Relaxed surfaces of Ni12Be5AlSi6 (P3)

Miller indices refer to the conventional cell with roughly a = 6.1 Å, c = 7.5 Å. A slab's termination, or an adsorbate's site, needn't be the most stable one. Unless it was free, the lattice is the bulk crystal's, which may come from another functional.

A (2-1-13) slab (6 Al, 30 Be, 72 Ni and 36 Si atoms), relaxed in r2SCAN with the first 48 atoms held:
144
Lattice="10.6598 0 0 5.3299 11.899 0 0 0 24.3332" pbc="T T F"
Ni 9.009 0.908 10.906
Ni 7.247 4.812 10.938
Be 12.069 6.111 10.89
Ni 5.456 8.866 10.902
Si 10.356 10.016 10.873
Si 3.283 2.153 11.023
Ni 5.33 3.02 11.045
Be 9.452 5.84 11.111
Ni 3.553 7.002 11.065
Si 7.612 9.745 11.093
Ni 12.436 11.03 11.14
Si 11.114 1.907 11.223
Al 7.107 7.119 11.208
Be 5.33 11.116 11.247
Ni 4.833 0.409 11.312
Be 8.883 3.221 11.293
Ni 3.108 4.403 11.271
Ni 11.921 8.342 11.328
Ni 2.148 0.24 11.449
Ni 10.965 4.214 11.424
Si 14.012 9.337 11.425
Si 6.923 1.543 11.519
Be 5.128 5.347 11.512
Ni 9.273 8.173 11.466
Be 6.739 3.724 12.832
Ni 10.786 6.478 12.844
Si 5.026 7.628 12.815
Ni 9.009 10.42 12.848
Ni 1.917 2.425 12.879
Ni 10.66 0.632 12.987
Ni 8.883 4.614 13.006
Si 12.942 7.358 13.034
Si 13.943 11.665 12.964
Be 4.122 3.453 13.052
Al 12.436 4.731 13.15
Ni 7.107 8.642 13.082
Be 3.553 0.833 13.234
Ni 8.438 2.015 13.212
Be 10.66 8.729 13.188
Si 11.114 11.418 13.165
Ni 6.591 5.954 13.27
Ni 4.833 9.921 13.253
Ni 5.635 1.827 13.365
Ni 3.943 5.785 13.407
Si 8.682 6.949 13.367
Ni 12.807 9.752 13.391
Be 10.458 2.959 13.454
Si 6.923 11.055 13.46
Ni 10.824 1.745 7.146
Si 5.043 2.946 7.064
Al 7.076 11.78 7.11
Si 2.222 2.718 7.228
Ni 9.055 5.632 7.167
Si 3.329 6.931 7.196
Ni 7.299 9.401 7.212
Si 8.678 2.352 7.314
Ni 7.073 3.963 7.301
Si 11.082 6.691 7.292
Ni 5.318 7.877 7.276
Be 12.219 10.873 7.25
Ni 14.241 11.827 7.289
Ni 6.6 1.294 7.44
Si 6.938 6.377 7.45
Ni 13.762 9.18 7.421
Be 9.303 10.593 7.377
Be 10.753 3.949 7.451
Ni 4.82 5.202 7.451
Be 9.004 7.873 7.502
Ni 3.874 1.097 7.598
Ni 12.821 5.027 7.6
Ni 10.948 8.964 7.611
Be 5.147 10.019 7.719
Si 10.401 0.479 8.93
Ni 10.786 11.274 8.906
Ni 3.674 3.315 9.002
Ni 12.553 7.192 9.009
Be 6.727 8.442 9.018
Si 7.622 0.293 9.141
Si 8.609 4.501 9.06
Ni 10.662 5.406 9.134
Ni 1.786 1.492 9.203
Be 4.104 8.227 9.169
Ni 8.884 9.345 9.17
Be 5.322 1.631 9.282
Si 5.791 4.291 9.257
Be 3.553 5.619 9.346
Ni 8.42 6.765 9.348
Al 12.442 9.498 9.282
Ni 10.164 2.788 9.383
Ni 6.601 10.716 9.388
Ni 7.481 2.614 9.532
Ni 5.639 6.576 9.485
Si 8.67 11.727 9.461
Si 12.247 3.915 9.573
Be 10.454 7.679 9.598
Ni 14.603 10.571 9.56
Ni 7.252 0.039 14.803
Be 1.443 1.335 14.778
Ni 5.446 4.073 14.767
Si 10.371 5.246 14.756
Ni 3.691 8.011 14.765
Ni 3.554 2.232 14.928
Si 8.625 9.268 14.862
Be 9.463 1.098 14.97
Si 7.585 4.966 14.982
Ni 12.443 6.256 15.005
Ni 10.671 10.158 14.955
Al 7.096 2.356 15.102
Be 5.325 6.346 15.147
Si 5.784 8.992 15.077
Ni 11.934 3.543 15.189
Ni 10.187 7.527 15.175
Be 14.212 10.321 15.185
Ni 8.403 11.528 15.185
Be 5.122 0.594 15.339
Si 3.358 4.537 15.342
Ni 7.465 7.382 15.325
Ni 5.654 11.352 15.328
Ni 9.259 3.421 15.369
Si 12.257 8.609 15.379
Ni 10.769 1.745 16.64
Ni 9.007 5.699 16.641
Ni 7.254 9.578 16.698
Be 12.194 10.782 16.675
Si 5.036 2.863 16.814
Ni 14.235 11.768 16.794
Si 3.24 6.878 16.947
Ni 5.327 7.752 16.875
Be 9.397 10.415 16.859
Si 2.268 2.553 17.017
Ni 7.124 3.844 16.956
Be 10.677 4.108 16.956
Be 8.914 7.999 16.979
Ni 13.711 9.142 17.031
Be 5.047 10.059 17.043
Ni 3.908 0.966 17.129
Ni 6.604 1.139 17.051
Ni 4.826 5.163 17.068
Al 1.689 0.003 17.192
Si 8.643 2.098 17.248
Ni 12.795 4.919 17.181
Si 11.124 6.513 17.18
Ni 11.017 8.861 17.177
Si 6.873 6.162 17.274

A (01-11) slab (3 Al, 15 Be, 36 Ni and 18 Si atoms), relaxed in r2SCAN with the first 24 atoms held:
72
Lattice="6.1544 0 0 -3.0772 9.2072 0 0 0 25.8243" pbc="T T F"
Si 1.444 5.655 11.336
Ni 2.422 1.549 11.368
Si 4.57 2.465 11.443
Ni -0.666 4.619 11.391
Be -1.511 8.646 11.414
Ni 2.389 7.715 11.454
Be 4.008 0.021 12.234
Ni 3.077 4.068 12.238
Ni 0 0.919 12.294
Si 0.966 3.085 12.316
Si -2.102 6.314 12.265
Ni 0 7.037 12.309
Ni 2.193 6.15 13.548
Ni -0.931 9.177 13.514
Al 3.077 2.099 13.636
Ni -0.873 3.102 13.556
Be 0 5.208 13.607
Be 3.077 8.325 13.573
Si 0.658 7.762 14.304
Be 0.58 1.592 14.446
Si 3.695 4.581 14.425
Ni 4.696 0.66 14.485
Ni 1.529 3.759 14.481
Ni -1.527 6.818 14.488
Si 4.482 2.432 7.14
Si -1.605 8.479 7.148
Ni 2.414 1.495 7.185
Ni -0.737 4.573 7.248
Ni 2.415 7.588 7.169
Be 1.326 5.446 7.337
Si 0.951 3.16 7.765
Si 0.956 9.179 7.819
Ni 0.008 0.97 7.852
Ni 3.041 3.981 7.944
Be 4.074 6.177 7.991
Ni 0 7.061 7.979
Be -0.013 5.246 9.244
Ni 2.165 6.096 9.203
Ni 2.23 0.004 9.257
Be 3.064 2.16 9.272
Ni -0.879 3.055 9.253
Al 3.071 8.258 9.307
Si 3.741 4.664 9.948
Si 0.636 1.506 10.043
Ni 4.589 0.685 10.103
Ni 1.526 3.74 10.113
Be 0.592 7.732 10.109
Ni -1.462 6.792 10.152
Ni 2.409 7.7 15.737
Si -1.63 8.732 15.685
Ni 2.378 1.603 15.798
Be 4.662 2.528 15.761
Ni -0.665 4.671 15.765
Si 1.477 5.53 15.831
Be 0.885 3.117 16.544
Si 4.039 0.182 16.599
Ni 0.006 0.934 16.608
Ni 3.103 3.998 16.6
Ni 0.023 7.153 16.56
Si 4.048 6.215 16.665
Ni 2.154 0.047 17.865
Be 3.157 2.144 17.863
Ni -0.935 3.06 17.855
Ni 2.201 6.211 17.922
Be 3.067 8.316 17.938
Al 0.01 5.204 18.218
Be 3.779 4.736 18.545
Si 0.745 1.687 18.605
Ni 1.719 3.693 18.609
Ni 4.7 0.711 18.688
Ni -1.502 6.938 18.698
Si 0.701 7.808 18.733

A (0001) slab (2 Al, 10 Be, 24 Ni and 12 Si atoms), relaxed in r2SCAN with the first 17 atoms held:
48
Lattice="6.1544 0 0 -3.0772 5.3299 0 0 0 28.1306" pbc="T T F"
Be 0 3.553 11.239
Ni 2.389 0.305 11.968
Ni 4.696 1.917 11.968
Ni 2.147 3.108 11.968
Be 0.58 1.409 12.751
Be -2.147 4.122 12.751
Be 1.566 5.128 12.751
Ni 0 3.553 13.448
Al 3.077 1.777 13.633
Ni 1.529 0.126 14.498
Ni 5.281 1.261 14.498
Ni 2.422 3.943 14.498
Si 0.966 2.282 15.201
Si -1.584 3.352 15.201
Si 0.618 5.026 15.201
Ni 3.077 1.777 16.048
Be 0 0 16.185
Ni 1.455 0.142 7.169
Ni 5.304 1.189 7.169
Ni 2.473 3.999 7.169
Si 0.992 2.328 7.648
Si -1.557 3.306 7.648
Si 0.565 5.025 7.648
Ni 3.077 1.777 8.434
Be 0 0 8.781
Ni -0.664 2.168 9.511
Ni 1.532 3.671 9.511
Ni -0.867 4.821 9.511
Si 4.058 0.469 10.332
Si 1.454 1.58 10.332
Si 3.719 3.28 10.332
Ni 0 0 10.951
Ni -0.655 2.146 16.99
Ni 1.546 3.69 16.99
Ni -0.891 4.824 16.99
Si 4.053 0.481 17.836
Si 1.467 1.579 17.836
Si 3.711 3.27 17.836
Ni 0 0 18.509
Be 0 3.553 18.732
Ni 2.401 0.33 19.498
Ni 4.669 1.914 19.498
Ni 2.162 3.086 19.498
Be 0.596 1.532 20.132
Be -2.049 4.048 20.132
Be 1.453 5.08 20.132
Ni 0 3.553 20.799
Al 3.077 1.777 21.179

A (12-31) slab (6 Al, 30 Be, 72 Ni and 36 Si atoms), relaxed in r2SCAN with the first 48 atoms held:
144
Lattice="9.7078 0 0 0.0465 13.0381 0 0 0 24.4883" pbc="T T F"
Si 7.771 7.098 10.881
Be 7.721 2.83 11.022
Ni 2.882 3.654 10.989
Ni 2.822 8.056 11.014
Si 7.688 11.551 10.966
Ni 2.819 12.417 11.021
Ni 0.317 7.216 11.125
Ni 0.286 2.784 11.164
Si 5.322 3.681 11.202
Si 5.183 8.078 11.244
Ni 0.315 11.499 11.154
Be 5.192 12.341 11.208
Ni 8.471 0.625 11.441
Si 3.668 1.374 11.417
Ni 8.409 4.929 11.407
Si 3.566 5.84 11.415
Ni 8.479 9.309 11.437
Be 3.644 10.207 11.354
Be 1.038 0.676 11.602
Al 1.015 5.051 11.615
Ni 5.982 5.904 11.59
Be 1.115 9.334 11.587
Ni 6.001 10.243 11.566
Ni 5.969 1.554 11.661
Si 1.965 11.442 12.827
Si 1.836 2.857 12.912
Ni 6.784 7.997 12.935
Ni 6.674 3.722 12.966
Be 1.915 7.174 12.968
Ni 6.724 12.4 12.96
Ni 4.17 2.805 13.1
Ni 4.188 7.128 13.11
Si 9.224 8.025 13.148
Ni 4.219 11.559 13.071
Be 9.047 3.647 13.154
Si 9.084 12.422 13.19
Be 7.5 1.513 13.3
Ni 2.626 0.615 13.383
Ni 2.665 4.969 13.387
Si 7.57 5.718 13.363
Ni 2.603 9.273 13.352
Si 7.467 10.184 13.36
Be 4.97 0.64 13.532
Ni 0.148 1.548 13.512
Be 4.94 5.02 13.548
Ni 0.176 10.247 13.536
Ni 0.163 5.898 13.607
Al 4.917 9.395 13.56
Si 9.621 2.904 7.092
Si 0.063 11.524 7.052
Ni 4.77 3.685 7.167
Ni 4.931 7.933 7.167
Ni 2.255 7.12 7.347
Ni 4.737 12.265 7.327
Si 7.037 12.464 7.333
Ni 2.157 2.834 7.387
Si 5.617 5.709 7.414
Si 7.199 8.113 7.363
Si 5.603 10.12 7.431
Ni 2.277 11.654 7.355
Be 7.095 3.835 7.501
Be 0.113 7.111 7.537
Al 3.063 9.427 7.46
Ni 0.656 0.671 7.581
Be 5.518 1.349 7.6
Ni 0.664 5.009 7.573
Ni 0.686 9.33 7.552
Be 2.98 0.701 7.708
Ni 7.86 1.581 7.688
Be 2.965 4.93 7.725
Ni 7.941 10.3 7.717
Ni 7.927 5.959 7.815
Si 3.843 2.747 8.894
Si 3.797 7.194 8.968
Ni 8.71 12.39 9.047
Ni 8.601 3.732 9.097
Ni 8.641 8.108 9.076
Ni 6.102 2.845 9.186
Be 3.871 11.459 9.164
Si 1.253 3.748 9.285
Ni 6.124 7.125 9.262
Be 1.351 8.032 9.256
Ni 6.122 11.435 9.266
Si 1.429 12.395 9.275
Be 9.443 5.848 9.447
Ni 4.485 0.561 9.463
Si 9.366 1.529 9.451
Ni 4.581 4.97 9.508
Ni 4.608 9.303 9.488
Si 9.527 10.113 9.462
Be 6.882 4.996 9.634
Ni 2.1 5.894 9.632
Al 6.811 0.683 9.685
Ni 2.069 1.558 9.689
Be 6.871 9.35 9.652
Ni 2.135 10.216 9.665
Si 5.842 2.778 14.821
Si 5.787 7.149 14.849
Ni 0.96 12.332 14.848
Ni 0.875 3.704 14.87
Ni 0.855 8.036 14.915
Be 5.81 11.512 14.884
Ni 8.106 2.877 15.017
Ni 8.089 7.179 15.027
Be 3.19 7.965 15.046
Ni 8.107 11.452 15.063
Si 3.413 12.371 15.099
Si 3.256 3.756 15.161
Ni 6.444 0.581 15.286
Si 1.612 1.49 15.302
Be 1.676 5.835 15.28
Ni 6.573 9.294 15.293
Si 1.706 10.096 15.289
Ni 4.024 1.576 15.425
Ni 6.572 4.923 15.36
Be 8.883 5.067 15.404
Ni 4.045 5.904 15.442
Be 8.852 9.34 15.48
Al 8.767 0.658 15.578
Ni 4.062 10.243 15.556
Ni 4.751 8.047 16.725
Be 0.091 2.635 16.787
Ni 4.863 3.671 16.822
Ni 4.777 12.351 16.849
Si 0.046 7.135 16.886
Ni 2.294 7.216 16.901
Ni 2.309 11.487 16.93
Be 6.994 12.172 16.858
Ni 2.288 2.765 16.971
Be 5.646 10.257 17.042
Si 9.717 11.51 17.032
Ni 0.824 0.562 17.199
Be 2.992 0.606 17.228
Si 7.971 3.873 17.207
Ni 0.519 4.877 17.165
Si 5.537 5.919 17.241
Si 7.079 8.126 17.2
Ni 0.737 9.307 17.172
Be 2.959 9.297 17.174
Si 5.409 1.407 17.282
Ni 7.633 1.714 17.328
Ni 7.865 6.037 17.272
Ni 7.92 10.213 17.254
Al 2.946 5.027 17.523

A (10-12) slab (4 Al, 20 Be, 48 Ni and 24 Si atoms), relaxed in r2SCAN with the first 42 atoms held:
96
Lattice="6.1544 0 0 0 13.0382 0 0 0 26.5417" pbc="T T F"
Ni 2.147 8.079 10.911
Si 4.043 0.584 10.961
Ni 2.193 3.699 10.953
Be 4.008 9.359 10.967
Ni 2.204 12.383 10.974
Si 4.053 4.981 11.122
Ni 4.627 2.756 11.617
Ni 4.696 7.105 11.597
Ni 4.606 11.455 11.628
Ni 0 4.935 11.844
Ni 0 0.659 11.944
Ni 0 9.295 11.865
Ni 2.411 1.504 12.499
Ni 2.389 5.787 12.525
Be 0.58 7.141 12.529
Ni 2.422 10.218 12.499
Si 0.618 11.508 12.45
Si 0.658 2.936 12.562
Al 3.077 7.949 13.039
Be 3.077 3.666 13.128
Be 3.077 12.324 13.08
Si 4.57 10.14 13.414
Si 4.521 1.555 13.535
Be 4.644 5.823 13.457
Ni 5.224 3.721 13.98
Be 0.93 5.001 14.036
Ni 5.281 8.025 14.043
Si 0.966 9.265 14.03
Ni 5.27 12.38 14.022
Si 0.976 0.623 14.191
Ni 1.619 2.747 14.666
Ni 1.529 7.097 14.697
Ni 1.55 11.436 14.686
Ni 3.077 0.577 14.913
Ni 3.077 4.937 14.934
Ni 3.077 9.34 15.013
Si 3.695 7.151 15.519
Ni 5.466 1.429 15.594
Be 3.658 2.783 15.598
Ni 5.499 5.861 15.568
Ni 5.488 10.184 15.568
Si 3.735 11.617 15.631
Si 4.755 10.21 7.387
Be 3.222 11.998 7.366
Be 4.699 1.371 7.567
Ni 5.266 12.337 7.911
Ni 5.351 3.602 8.039
Si 0.928 5.012 8.021
Ni 5.319 8.075 8.01
Be 0.982 0.568 8.078
Si 0.99 9.317 8.086
Ni 1.558 11.424 8.514
Ni 1.507 2.798 8.559
Ni 1.501 7.142 8.578
Ni 3.125 9.317 8.694
Ni 3.074 0.557 8.812
Ni 3.04 5.02 8.878
Si 3.658 2.848 9.242
Si 3.693 7.247 9.384
Ni 5.532 1.532 9.48
Ni 5.479 5.863 9.467
Be 3.618 11.392 9.515
Ni 5.498 10.152 9.552
Be 0.007 3.658 10.037
Al 0.013 12.298 10.014
Be 6.143 7.987 10.086
Si 1.531 1.49 10.346
Si 1.455 5.905 10.445
Be 1.592 10.179 10.375
Al 6.107 3.592 16.133
Be 6.143 7.971 16.155
Be 6.124 12.342 16.208
Be 1.536 1.468 16.491
Si 1.471 5.765 16.451
Si 1.458 10.157 16.531
Be 3.962 0.71 16.949
Ni 2.198 3.658 16.989
Ni 2.131 12.417 17.025
Ni 2.202 8.022 17.09
Si 4.08 4.904 17.244
Si 4.03 9.341 17.392
Ni 4.612 7.099 17.735
Ni 4.631 2.665 17.884
Ni 4.488 11.575 17.861
Ni 0.105 0.537 18.038
Ni 0.003 9.231 17.957
Ni 0.016 4.918 18.105
Be 0.434 11.391 18.308
Ni 2.459 1.535 18.534
Ni 2.395 5.806 18.459
Si 0.576 7.155 18.545
Si 0.629 2.766 18.564
Ni 2.267 10.205 18.575
Be 2.925 3.639 18.952
Si 4.385 0.553 19.153
Al 2.266 12.373 19.416

A (01-12) slab (4 Al, 20 Be, 48 Ni and 24 Si atoms), relaxed in r2SCAN with the first 36 atoms held:
96
Lattice="6.1544 0 0 0 13.0382 0 0 0 26.2071" pbc="T T F"
Ni 5.281 10.356 10.857
Si 4.521 3.342 10.983
Si 3.695 12.04 11.184
Al 3.077 9.436 11.267
Ni 2.411 2.384 11.38
Ni 3.077 4.969 11.439
Ni 1.529 11.284 11.511
Si 0.976 4.273 11.639
Ni 2.147 7.389 11.862
Si 1.493 0.37 12.147
Be 0 6.605 12.201
Be 0.58 9.228 12.2
Ni 0 2.146 12.362
Ni 5.499 12.52 12.382
Ni 4.696 8.363 12.548
Si 4.043 1.245 12.764
Ni 5.27 4.546 12.903
Si 3.735 6.318 13.079
Be 4.644 10.546 13.128
Be 3.077 3.678 13.273
Ni 2.389 9.681 13.476
Ni 3.077 12.235 13.465
Ni 1.55 5.489 13.567
Be 0.93 11.368 13.707
Ni 2.204 1.675 13.926
Si 1.444 7.699 14.052
Al 0 0.756 14.336
Si 0.618 3.36 14.253
Ni 5.488 6.742 14.449
Ni 0 9.327 14.508
Ni 4.606 2.603 14.58
Si 4.053 8.631 14.708
Ni 5.224 11.746 14.931
Si 4.57 4.728 15.216
Be 3.658 0.548 15.269
Be 3.077 10.963 15.27
Be 4.398 1.796 7.371
Be 2.921 7.963 7.391
Ni 2.369 1.013 7.497
Ni 3.008 3.56 7.527
Ni 1.463 9.694 7.609
Be 0.982 2.667 7.777
Ni 2.279 5.949 7.931
Si 1.462 11.985 7.944
Al 6.125 5.106 7.996
Si 0.594 7.579 8.003
Ni 6.134 0.65 8.344
Ni 4.566 6.934 8.435
Ni 5.542 11.117 8.377
Si 4.037 12.825 8.457
Ni 5.253 3.085 8.81
Si 4.617 9.092 8.914
Be 3.047 2.268 9.192
Be 3.69 4.882 9.18
Ni 3.116 10.811 9.263
Ni 2.403 8.156 9.389
Ni 1.553 4.041 9.482
Si 0.966 9.905 9.733
Ni 2.195 0.184 9.88
Si 0.638 1.935 10.046
Be 1.529 6.199 10.071
Be 0.004 12.385 10.185
Ni 5.493 5.321 10.369
Ni 6.14 7.864 10.378
Ni 4.6 1.133 10.465
Be 4.017 7.016 10.632
Ni 3.09 6.497 15.445
Ni 2.429 3.861 15.451
Ni 1.593 12.701 15.647
Si 0.971 5.61 15.824
Ni 2.196 8.916 15.948
Be 1.566 1.831 16.232
Si 0.653 10.665 16.171
Be 6.137 8.052 16.307
Ni 5.454 0.984 16.518
Ni 0.044 3.511 16.495
Ni 4.605 9.836 16.554
Be 3.947 2.653 16.695
Ni 5.28 6.054 17.017
Si 4.486 12.032 17.117
Si 3.669 7.736 17.378
Ni 2.431 11.089 17.542
Ni 3.021 0.626 17.559
Al 3.056 5.165 17.601
Ni 1.497 7.012 17.584
Si 0.972 12.927 17.917
Ni 2.173 3.027 17.995
Be 0.69 4.868 18.107
Be 0.059 2.15 18.257
Si 1.509 9.146 18.298
Ni 5.545 8.315 18.402
Ni 6.149 10.849 18.424
Ni 4.821 3.933 18.453
Si 4.072 10.025 18.838
Ni 5.177 0.157 18.9
Si 3.963 2.015 19.032

A (10-11) slab (3 Al, 15 Be, 36 Ni and 18 Si atoms), relaxed in r2SCAN with the first 27 atoms held:
72
Lattice="6.1544 0 0 3.0772 9.2072 0 0 0 26.8637" pbc="T T F"
Ni 5.466 4.933 11.182
Ni 1.55 1.772 11.336
Si 4.043 8.714 11.441
Ni 8.358 7.549 11.866
Be 7.721 5.278 12.048
Si 3.735 2.257 12.166
Ni 6.154 9.112 12.343
Be 6.154 3.134 12.457
Ni 5.488 0.886 12.585
Ni 4.606 6.892 12.792
Be 4.008 4.696 12.868
Ni 2.147 3.471 13.242
Si 1.444 1.279 13.544
Si 6.772 7.217 13.55
Ni 6.154 4.935 13.736
Be 3.077 8.195 13.872
Ni 2.422 6.017 14.025
Ni 4.696 2.781 14.213
Si 4.053 0.62 14.473
Ni 5.27 8.562 14.741
Si 4.57 6.248 14.914
Be 6.735 3.125 15.08
Ni 6.154 0.817 15.17
Al 3.077 4.058 15.291
Ni 2.389 1.848 15.528
Ni 7.705 7.894 15.682
Si 7.121 5.628 15.787
Ni 4.638 4.856 7.143
Si 4.029 2.701 7.218
Ni 2.259 1.417 7.681
Si 6.756 5.245 7.789
Be 4.672 8.395 7.924
Ni 6.161 2.955 7.995
Be 3.144 6.159 8.237
Ni 2.41 4.002 8.265
Ni 4.599 0.812 8.439
Be 7.125 7.78 8.685
Ni 5.253 6.577 8.885
Si 0.592 1.076 9.097
Si 4.523 4.328 9.223
Ni 3.081 8.021 9.41
Be 3.085 2.102 9.559
Ni 5.53 9.119 9.724
Ni 7.752 5.881 9.85
Si 7.131 3.68 10.066
Ni 5.27 2.441 10.426
Si 4.6 0.153 10.56
Be 3.647 6.201 10.743
Ni 3.058 3.928 10.85
Al 6.147 7.143 10.969
Ni 5.27 4.469 16.241
Be 4.595 2.187 16.388
Si 3.738 8.364 16.529
Ni 3.1 6.008 16.685
Be 3.049 0.05 16.833
Ni 5.481 6.975 16.925
Ni 1.52 3.804 17.075
Be 0.977 1.592 17.242
Ni 5.228 0.408 17.597
Si 7.614 7.337 17.824
Si 3.665 4.097 18.001
Ni 3.038 1.864 18.109
Ni 5.497 2.886 18.273
Be 6.143 5.06 18.294
Ni 4.662 8.858 18.579
Si 4.126 6.636 18.909
Ni 2.153 5.479 19.013
Be 3.668 0.007 19.147
Si 1.417 3.22 19.262
Ni 6.251 7.008 19.452
Al 6.236 1.093 19.658
Ni 8.579 7.992 19.673

A (11-20) slab (4 Al, 20 Be, 48 Ni and 24 Si atoms), relaxed in r2SCAN with the first 38 atoms held:
96
Lattice="7.5076 0 0 0 10.6598 0 0 0 26.0162" pbc="T T F"
Be 2.892 5.532 10.703
Ni 2.11 3.413 10.755
Ni 7.129 0.497 11.33
Ni 4.639 4.069 11.341
Ni 2.11 7.551 11.283
Ni 7.129 3.182 11.548
Ni 2.11 10.355 11.526
Ni 4.639 6.717 11.559
Be 1.381 1.777 12.214
Ni 3.59 1.777 12.214
Ni 1.062 5.33 12.214
Be 6.327 5.33 12.214
Al 3.775 8.883 12.214
Ni 6.19 8.883 12.214
Si 5.343 0.304 12.832
Be 2.892 3.92 12.794
Si 0.498 7.377 12.872
Be 2.892 6.537 13.144
Si 5.343 3.048 13.18
Si 0.498 10.206 13.19
Si 0.498 3.737 13.658
Ni 4.639 5.204 13.743
Si 5.343 7.308 13.707
Be 2.892 0.202 13.78
Ni 7.129 1.651 13.764
Ni 2.11 8.743 13.833
Ni 2.11 2.222 14.361
Ni 7.129 5.827 14.407
Ni 4.639 9.399 14.418
Ni 4.639 1.387 14.636
Ni 2.11 5.025 14.603
Ni 7.129 8.512 14.625
Ni 1.062 0 15.291
Be 6.327 0 15.291
Al 3.775 3.553 15.291
Ni 6.19 3.553 15.291
Be 1.381 7.107 15.291
Ni 3.59 7.107 15.291
Si 5.339 3.056 7.056
Si 0.329 10.207 7.126
Be 3.007 6.774 7.3
Si 0.45 3.766 7.593
Ni 4.633 5.22 7.641
Si 5.38 7.325 7.567
Ni 7.094 1.649 7.683
Ni 2.05 8.756 7.819
Be 2.953 0.109 8.09
Ni 2.056 2.179 8.221
Ni 4.591 9.343 8.246
Ni 7.108 5.831 8.266
Ni 4.673 1.362 8.445
Ni 2.119 5.046 8.406
Ni 7.134 8.479 8.456
Al 3.753 3.522 9.077
Be 1.347 7.065 9.095
Be 6.296 10.607 9.059
Ni 1.049 0.026 9.186
Ni 6.165 3.575 9.197
Ni 3.582 7.113 9.251
Si 0.462 2.072 9.793
Si 5.357 5.651 9.759
Be 2.896 9.223 9.765
Be 2.9 1.26 10.082
Si 0.499 4.883 10.09
Si 5.364 8.388 10.071
Si 5.35 1.964 10.606
Si 0.504 9.054 10.565
Ni 7.134 6.98 10.702
Ni 4.629 10.527 10.655
Si 0.458 2.044 15.933
Si 5.32 5.643 15.919
Be 2.87 9.216 15.896
Be 2.893 1.215 16.188
Si 0.493 4.891 16.27
Si 5.305 8.375 16.281
Ni 7.1 7.004 16.738
Ni 4.621 10.528 16.733
Be 2.929 5.57 16.812
Si 5.444 1.971 16.862
Ni 2.111 3.434 16.909
Si 0.518 9.095 16.853
Ni 7.173 0.492 17.488
Ni 4.741 4.039 17.485
Ni 2.103 7.559 17.504
Ni 2.166 10.402 17.649
Ni 7.194 3.231 17.664
Ni 4.643 6.711 17.731
Be 1.409 1.748 18.079
Be 6.411 5.311 18.134
Ni 3.64 1.849 18.219
Ni 1.138 5.405 18.299
Ni 6.176 8.944 18.308
Al 3.786 8.884 18.453
Be 3.004 4.187 18.634
Si 5.307 0.375 18.893
Si 0.26 7.396 18.92

A (02-21) slab (5 Al, 25 Be, 60 Ni and 30 Si atoms), relaxed in r2SCAN with the first 43 atoms held:
120
Lattice="6.1544 0 0 -3.0772 15.9331 0 0 0 26.3577" pbc="T T F"
Si 0.976 9.175 11.024
Al 0 4.746 11.192
Ni 3.077 9.859 11.263
Ni 2.204 5.733 11.389
Ni 2.422 13.694 11.373
Ni 1.619 3.13 11.617
Si -1.584 14.554 11.694
Be 3.658 4.037 11.833
Be -2.147 11.988 11.788
Be 3.077 7.745 12.013
Ni 0 12.835 12.091
Ni 2.411 0.708 12.232
Ni -0.884 8.668 12.213
Si 4.521 1.719 12.461
Ni 4.606 6.113 12.459
Si 0.618 6.919 12.629
Si 0.966 14.912 12.703
Be 0 10.754 12.83
Ni 3.077 15.88 12.896
Ni 2.147 11.589 13.006
Ni -0.688 3.669 13.136
Ni 1.55 9.054 13.3
Be 1.566 4.576 13.352
Si 3.735 10.012 13.38
Si 0.976 2.1 13.535
Al 3.077 13.604 13.704
Ni 3.077 2.784 13.774
Ni 2.422 6.619 13.884
Ni -0.873 14.591 13.9
Ni -1.459 11.988 14.129
Si 4.57 7.479 14.206
Be 4.008 4.913 14.3
Be 0.58 12.895 14.345
Be 3.077 0.67 14.524
Ni 0 5.76 14.603
Ni 5.27 1.593 14.724
Ni -0.666 9.566 14.743
Si 1.444 10.577 14.973
Ni 1.529 14.971 14.97
Si -2.459 15.777 15.14
Si 0.966 7.837 15.215
Be 0 3.679 15.342
Ni 3.077 8.805 15.407
Be 0.16 6.059 7.319
Ni 2.223 6.802 7.418
Ni 3.301 11.153 7.425
Ni 2.448 14.881 7.431
Ni 1.622 4.279 7.545
Si 3.708 5.108 7.534
Si -2.081 13.262 7.615
Si -1.626 15.757 7.58
Ni 0.006 14.19 7.937
Be 3.086 8.915 7.971
Ni -1.025 9.735 8.105
Ni 2.32 1.884 8.199
Si 0.619 8.224 8.155
Ni 4.604 7.221 8.29
Si 4.014 0.38 8.351
Be 4.442 2.728 8.445
Al -0.01 11.841 8.38
Ni -0.039 1.068 8.734
Ni -0.678 4.758 8.845
Ni 2.189 12.81 8.876
Ni 1.582 10.2 9.052
Si 1.512 5.633 9.231
Be 0.916 3.148 9.337
Be 3.605 11.197 9.512
Be 3.1 14.84 9.531
Ni 3.092 3.954 9.641
Ni 2.378 7.792 9.762
Ni -0.861 15.755 9.79
Ni -1.525 13.19 9.947
Si -1.614 8.732 10.001
Si 0.641 13.973 10.079
Si 4.034 6.033 10.165
Be 3.087 1.868 10.33
Ni 0.01 7.001 10.368
Ni 5.219 2.727 10.514
Ni -0.65 10.77 10.576
Ni 4.618 0.195 10.772
Be 1.547 11.659 10.809
Si 0.653 1.149 10.855
Ni 2.144 4.49 15.51
Ni 2.398 12.512 15.643
Ni 1.542 1.971 15.801
Be -1.466 13.424 15.843
Si 3.73 2.896 15.892
Si -2.081 10.963 16.1
Al 3.025 6.559 16.238
Ni 0.031 11.676 16.284
Ni -0.883 7.462 16.404
Ni -0.68 15.499 16.437
Ni 4.627 4.892 16.545
Si 4.532 0.388 16.719
Be 0.876 13.785 16.725
Be 0.58 5.735 16.764
Be -0.038 9.485 16.897
Ni 3.104 14.579 16.988
Ni 5.497 2.469 17.266
Ni 2.177 10.474 17.257
Ni 1.52 7.967 17.531
Si 1.463 3.433 17.574
Si 0.993 0.823 17.845
Si 3.623 8.747 17.754
Ni 3.086 1.727 17.895
Be 3.132 12.511 17.873
Ni -0.945 13.404 18.014
Ni 2.316 5.422 18.123
Be 4.553 6.278 18.261
Ni -1.331 10.755 18.251
Si 3.921 3.798 18.445
Si 0.773 11.973 18.44
Ni -0.119 4.575 18.646
Ni -0.685 8.263 18.741
Ni 5.216 0.383 18.798
Be 0.575 6.562 18.851
Ni 1.617 13.922 18.88
Be -2.48 14.659 19.022
Al -0.125 15.457 18.982
Si 0.826 9.733 19.054
